Relaxed point defects in TiNb2Mo (Immm)

Each is one defect in a periodic cell, named by the atoms that it adds and removes. Nearby atoms may have rearranged, and its site needn't be the most stable one. Unless it was free, the lattice is the bulk crystal's, which may come from another functional.

One Ti vacancy (Mo12Nb24Ti11), relaxed in r2SCAN:
47
Lattice="-9.7264 0 0 -3.2421 -9.2038 0 0 -4.6019 9.1435" pbc="T T T"
Ti -6.478 -9.174 0.003
Mo -11.362 -6.948 0.002
Mo -8.14 -6.897 0.007
Ti -9.736 -4.61 0.008
Ti -6.508 -4.589 0.001
Ti -3.246 -4.605 0
Mo -8.113 -2.288 0.005
Mo -1.598 -2.286 0.006
Mo -9.67 -0.023 0.006
Ti -6.45 -0.008 -0.001
Nb -6.445 -6.886 2.08
Nb -3.296 -6.892 2.077
Nb -9.731 -6.908 2.189
Nb -9.714 -2.335 2.192
Nb -6.483 -2.303 2.164
Nb -3.225 -2.294 2.157
Nb -11.349 -9.212 2.368
Nb -8.082 -9.186 2.398
Nb -4.829 -9.243 2.354
Nb -8.1 -4.617 2.409
Nb -1.634 -4.62 2.402
Nb -4.864 -4.543 2.422
Mo -3.232 -9.2 4.547
Ti -4.857 -6.886 4.521
Ti -8.088 -11.498 4.587
Ti -4.867 -11.506 4.619
Mo -9.727 -9.216 4.563
Mo -6.48 -9.201 4.564
Ti -11.351 -6.915 4.567
Ti -8.088 -6.917 4.571
Mo -9.724 -4.605 4.606
Mo -6.481 -4.611 4.581
Mo -3.231 -4.598 4.584
Ti -8.102 -2.315 4.583
Nb -4.864 -9.139 6.708
Nb -4.838 -4.581 6.75
Nb -11.36 -9.228 6.752
Nb -8.102 -9.218 6.751
Nb -8.11 -4.61 6.783
Nb -1.588 -4.641 6.791
Nb -9.73 -11.51 6.965
Nb -9.714 -6.938 6.965
Nb -6.482 -6.9 6.979
Nb -3.228 -6.899 6.989
Nb -6.448 -11.483 7.07
Nb -3.3 -11.494 7.07
Mo -4.853 -6.913 9.14

One Nb vacancy (Mo12Nb23Ti12), relaxed in r2SCAN:
47
Lattice="-9.7264 0 0 -3.2421 -9.2038 0 0 -4.6019 9.1435" pbc="T T T"
Mo -8.13 -6.906 0.004
Mo -4.86 -6.916 0.001
Mo -4.886 -2.293 0.003
Nb -9.801 -6.992 2.114
Nb -3.183 -7.019 2.116
Nb -9.674 -2.209 2.11
Nb -6.558 -2.187 2.124
Nb -6.495 -6.884 2.166
Nb -3.252 -2.327 2.162
Nb -8.081 -9.199 2.397
Nb -4.909 -9.212 2.4
Nb -8.119 -4.572 2.369
Nb -4.874 -4.605 2.387
Nb -1.629 -4.632 2.376
Mo -9.775 -9.201 4.469
Mo -3.216 -9.206 4.469
Ti -8.133 -6.899 4.53
Ti -4.862 -6.906 4.537
Mo -9.737 -4.6 4.509
Mo -6.49 -4.603 4.52
Mo -3.257 -4.602 4.533
Ti -4.878 -2.3 4.541
Ti -1.618 -2.305 4.537
Mo -6.494 -9.207 4.57
Ti -1.627 -6.846 4.578
Ti -8.125 -2.353 4.566
Nb -11.36 -9.198 6.637
Nb -8.118 -9.212 6.702
Nb -4.868 -9.201 6.714
Nb -8.114 -4.606 6.713
Nb -4.878 -4.605 6.738
Nb -1.629 -4.597 6.731
Nb -9.729 -11.503 6.933
Nb -3.262 -11.493 6.937
Nb -9.74 -6.911 6.938
Nb -6.487 -6.906 6.945
Nb -6.496 -11.504 6.967
Nb -3.256 -6.91 6.958
Mo -11.359 -11.491 9.061
Ti -9.743 -9.206 9.142
Ti -6.486 -9.18 9.135
Ti -3.257 -9.229 9.141
Mo -8.116 -6.917 9.066
Mo -1.62 -6.902 9.139
Ti -9.708 -4.61 9.114
Ti -6.527 -4.592 9.121
Ti -3.252 -4.606 9.125

One Mo vacancy (Mo11Nb24Ti12), relaxed in r2SCAN:
47
Lattice="-9.7264 0 0 -3.2421 -9.2038 0 0 -4.6019 9.1435" pbc="T T T"
Ti -3.253 -9.198 0.001
Mo -4.889 -6.898 0.004
Ti -6.486 -4.598 0.003
Ti -3.255 -4.589 -0.001
Mo -8.107 -2.296 0.003
Mo -4.863 -2.301 0
Ti -6.471 -0.013 0.001
Nb -9.773 -6.909 2.067
Nb -3.191 -6.9 2.071
Nb -6.484 -6.903 2.185
Nb -9.724 -2.299 2.166
Nb -6.478 -2.311 2.172
Nb -3.249 -2.292 2.166
Nb -11.349 -9.263 2.422
Nb -8.11 -9.197 2.394
Nb -4.854 -9.186 2.398
Nb -8.114 -4.618 2.396
Nb -4.856 -4.609 2.398
Nb -1.621 -4.545 2.423
Ti -11.346 -6.894 4.52
Ti -11.349 -11.513 4.624
Ti -8.115 -11.506 4.579
Ti -4.855 -11.494 4.59
Mo -9.722 -9.206 4.566
Mo -6.484 -9.204 4.572
Mo -3.246 -9.201 4.578
Ti -8.114 -6.914 4.554
Ti -4.854 -6.901 4.564
Mo -9.726 -4.602 4.572
Mo -6.486 -4.599 4.576
Mo -3.24 -4.605 4.568
Nb -8.114 -9.222 6.746
Nb -4.858 -9.211 6.749
Nb -11.346 -9.144 6.721
Nb -8.105 -4.659 6.721
Nb -4.871 -4.595 6.746
Nb -1.612 -4.586 6.748
Nb -6.484 -11.505 6.958
Nb -9.729 -6.905 6.977
Nb -6.477 -6.912 6.977
Nb -3.248 -6.893 6.972
Nb -9.778 -11.507 7.072
Nb -3.195 -11.498 7.077
Mo -8.079 -11.509 9.14
Ti -9.716 -9.21 9.142
Mo -1.62 -6.908 9.141
Ti -3.24 -4.606 9.14
